Relaxed surfaces of Sr4Hf3GeO12 (P-1)

Miller indices refer to the conventional cell with roughly a = 5.7 Å, b = 5.7 Å, c = 8.1 Å, alpha = 90.0°, beta = 90.1°, gamma = 89.9°. A slab's termination, or an adsorbate's site, needn't be the most stable one. Unless it was free, the lattice is the bulk crystal's, which may come from another functional.

A (001) slab (2 Ge, 6 Hf, 24 O and 8 Sr atoms), relaxed in r2SCAN with the first 19 atoms held:
40
Lattice="5.66 0 0 -0.0177 5.6595 0 0 0 29.8621" pbc="T T F"
Hf 5.656 0.018 11.937
O 3.909 1.109 11.907
Hf 2.817 2.848 11.937
O 1.725 4.587 11.967
O 1.088 1.756 12.123
Sr 2.831 0.031 14.032
O 5.472 5.54 13.974
Sr 5.621 2.887 14.053
O 2.973 2.957 14.058
O 1.505 1.46 15.804
Hf 5.654 0.028 15.989
O 4.22 1.544 16.019
Ge 2.815 2.857 15.989
O 1.41 4.171 15.959
O 4.125 4.255 16.174
Sr 2.817 0.024 17.946
Sr 0.009 2.828 17.925
O 2.657 2.758 17.92
O 0.158 0.175 18.004
O 1.491 1.491 7.797
Hf 0.029 0.034 7.885
O 1.455 4.184 7.911
O 4.177 1.507 7.95
O 4.149 4.194 8.017
Ge 2.805 2.832 8.075
Sr 2.843 0 9.743
Sr -0.004 2.837 9.718
O 0.106 0.115 9.824
O 2.67 2.76 9.879
O 4.554 3.943 11.74
O 4.557 3.957 19.873
O 3.894 1.112 20.014
Hf 2.807 2.867 20.05
Hf 5.659 0.05 20.1
O 1.734 4.625 20.075
O 1.06 1.8 20.226
Sr 2.885 0.018 21.986
Sr 5.53 2.986 21.997
O 3.007 2.967 22.095
O 5.469 5.535 22.14

A (001) slab (2 Ge, 6 Hf, 24 O and 8 Sr atoms), relaxed in r2SCAN with the first 17 atoms held:
40
Lattice="5.66 0 0 -0.0177 5.6595 0 0 0 29.7572" pbc="T T F"
O 1.505 1.46 11.753
Hf 5.654 0.028 11.938
Ge 2.815 2.857 11.938
O 1.41 4.171 11.908
O 4.22 1.544 11.968
O 4.125 4.255 12.123
Sr 2.817 0.024 13.895
Sr 0.009 2.828 13.874
O 2.657 2.758 13.869
O 0.158 0.175 13.953
O 4.542 3.959 15.804
Hf 5.652 0.037 15.99
O 3.905 1.127 15.96
Hf 2.813 2.866 15.99
O 1.721 4.606 16.02
O 1.083 1.774 16.176
O 5.468 5.558 18.027
O 4.256 4.228 7.49
Hf 5.605 5.653 7.94
O 1.384 1.477 7.998
Hf 2.853 2.889 8.047
O 4.215 1.414 8.139
O 1.432 4.31 8.183
Sr 2.814 0.055 9.915
Sr 0.023 2.841 9.9
O 5.434 5.51 9.909
O 3 3.004 10.037
Sr 2.82 0.056 18.059
Sr 5.616 2.911 18.079
O 2.967 2.982 18.113
O 1.48 1.484 19.837
O 4.217 1.554 20.043
O 1.415 4.215 20
Hf 5.636 0.044 20.083
Ge 2.815 2.887 20.052
O 4.134 4.273 20.221
Sr 2.744 0.148 21.805
Sr 0.073 2.823 21.808
O 2.656 2.743 21.906
O 0.183 0.212 22.096
